Relaxed structures: Fm-3m CaF2(111) on Cmc21 Rb2S3(110)

4 cells of CaF2(111) on 1 of Rb2S3(110), with [1-21] along [1-10]; the film is strained by −0.5% and −3.9% in the plane and +2.4% along its normal. The learned potential PET-MAD placed the film on the substrate, for up to three pairs of terminations. DFT then relaxed up to 6 Å on each side of the interface, with the rest of the substrate held and the rest of the film rigid, and the same atoms of each slab alone.

The interface (24 Ca, 48 F, 12 Rb and 18 S atoms), relaxed in r2SCAN+rVV10:
102
Lattice="6.3876 0 0 0 7.6384 0 0 0 50.4" pbc="T T F"
Rb 0.746 0.175 6.74
S 3.948 0.984 6.706
S 2.843 2.272 7.901
Rb 3.65 5.792 8.527
S 0.47 5.084 8.766
S 2.243 1.218 9.603
Rb 5.454 2.099 9.741
S 6.28 6.232 10.415
S 4.927 5.061 11.5
Rb 1.731 3.839 11.771
Rb 2.934 0.02 12.637
S 6.152 1.253 12.896
S 4.808 2.417 13.986
Rb 5.66 5.951 14.599
S 2.492 5.072 14.859
S 4.2 1.253 15.606
Rb 1.033 2.132 15.867
S 1.885 6.236 16.48
S 0.541 5.072 17.57
Rb 3.758 3.839 17.828
Rb 4.964 0.048 18.681
S 1.809 1.278 19.003
S 0.432 2.447 20.063
Rb 1.258 5.977 20.692
S 4.444 5.045 20.832
S 6.167 1.254 21.654
Rb 2.982 1.989 22.076
S 3.945 6.211 22.492
Rb 5.937 3.986 23.595
S 2.702 5.065 23.71
F 4.655 2.45 25.806
F 4.684 6.323 25.947
F 1.383 0.591 25.983
F 1.217 4.29 25.988
Ca 3.491 4.405 26.605
Ca 3.533 0.545 26.761
Ca 0.343 6.294 26.819
Ca 0.318 2.428 26.904
F 2.529 2.488 27.574
F 5.576 4.351 27.619
F 2.495 6.262 27.56
F 5.643 0.56 27.654
F 3.471 0.547 29.147
F 0.302 6.277 29.148
F 0.309 2.463 29.186
F 3.461 4.384 29.183
Ca 5.62 0.547 30.005
Ca 2.449 2.476 29.98
Ca 5.604 4.378 29.977
Ca 2.436 6.274 29.98
F 1.38 0.552 30.802
F 4.579 2.457 30.803
F 1.36 4.377 30.81
F 4.578 6.29 30.807
F 5.591 0.556 32.363
F 2.397 2.466 32.363
F 5.591 4.375 32.363
F 2.397 6.285 32.363
Ca 1.349 0.556 33.185
Ca 4.543 2.466 33.185
Ca 1.349 4.375 33.185
Ca 4.543 6.285 33.185
F 3.494 0.554 34.006
F 0.3 2.464 34.006
F 3.494 4.373 34.006
F 0.3 6.283 34.006
F 1.332 0.556 35.572
F 4.526 2.466 35.572
F 1.332 4.375 35.572
F 4.526 6.285 35.572
Ca 3.478 0.556 36.394
Ca 0.284 2.466 36.394
Ca 3.478 4.375 36.394
Ca 0.284 6.285 36.394
F 5.623 0.554 37.215
F 2.429 2.464 37.215
F 5.623 4.373 37.215
F 2.429 6.283 37.215
F 3.444 0.554 38.778
F 0.25 2.463 38.778
F 3.444 4.373 38.778
F 0.25 6.283 38.778
Ca 5.584 0.555 39.608
Ca 2.39 2.464 39.608
Ca 5.584 4.374 39.608
Ca 2.39 6.284 39.608
F 1.34 0.553 40.427
F 4.534 2.462 40.427
F 1.34 4.372 40.427
F 4.534 6.282 40.427
F 5.557 0.552 41.97
F 2.363 2.461 41.97
F 5.557 4.371 41.97
F 2.363 6.28 41.97
Ca 1.31 0.55 42.799
Ca 4.504 2.46 42.799
Ca 1.31 4.369 42.799
Ca 4.504 6.279 42.799
F 3.443 0.552 43.653
F 0.249 2.461 43.653
F 3.443 4.371 43.653
F 0.249 6.28 43.653

The strained slab of Fm-3m CaF2(111) alone (24 Ca and 48 F atoms), relaxed in r2SCAN+rVV10:
72
Lattice="6.3876 0 0 0 7.6384 0 0 0 32" pbc="T T F"
F 1.401 0.565 7.162
F 4.595 2.474 7.162
F 1.401 4.384 7.162
F 4.595 6.294 7.162
Ca 3.533 0.565 8.003
Ca 0.339 2.474 8.003
Ca 3.533 4.384 8.002
Ca 0.339 6.293 8.003
F 5.676 0.565 8.828
F 2.482 2.474 8.828
F 5.676 4.384 8.828
F 2.482 6.293 8.828
F 3.5 0.565 10.369
F 0.306 2.474 10.369
F 3.5 4.384 10.369
F 0.306 6.293 10.369
Ca 5.641 0.565 11.193
Ca 2.447 2.474 11.193
Ca 5.64 4.384 11.193
Ca 2.447 6.293 11.193
F 1.394 0.565 12.014
F 4.588 2.474 12.013
F 1.394 4.384 12.014
F 4.588 6.293 12.013
F 5.604 0.565 13.572
F 2.41 2.474 13.572
F 5.604 4.384 13.572
F 2.41 6.293 13.572
Ca 1.362 0.565 14.394
Ca 4.556 2.474 14.394
Ca 1.362 4.384 14.394
Ca 4.556 6.293 14.394
F 3.507 0.563 15.215
F 0.313 2.473 15.215
F 3.507 4.382 15.215
F 0.313 6.292 15.215
F 1.345 0.565 16.781
F 4.539 2.474 16.781
F 1.345 4.384 16.781
F 4.539 6.293 16.781
Ca 3.491 0.565 17.603
Ca 0.297 2.474 17.603
Ca 3.491 4.384 17.603
Ca 0.297 6.293 17.603
F 5.636 0.563 18.424
F 2.442 2.473 18.424
F 5.636 4.382 18.424
F 2.442 6.292 18.424
F 3.457 0.562 19.987
F 0.263 2.472 19.987
F 3.457 4.382 19.987
F 0.263 6.291 19.987
Ca 5.597 0.563 20.817
Ca 2.403 2.473 20.817
Ca 5.597 4.383 20.817
Ca 2.403 6.292 20.817
F 1.353 0.562 21.637
F 4.547 2.471 21.637
F 1.353 4.381 21.637
F 4.547 6.29 21.637
F 5.57 0.56 23.179
F 2.376 2.47 23.179
F 5.57 4.38 23.179
F 2.376 6.289 23.179
Ca 1.323 0.559 24.008
Ca 4.517 2.468 24.008
Ca 1.323 4.378 24.008
Ca 4.517 6.288 24.008
F 3.456 0.56 24.862
F 0.262 2.47 24.862
F 3.456 4.379 24.862
F 0.262 6.289 24.862
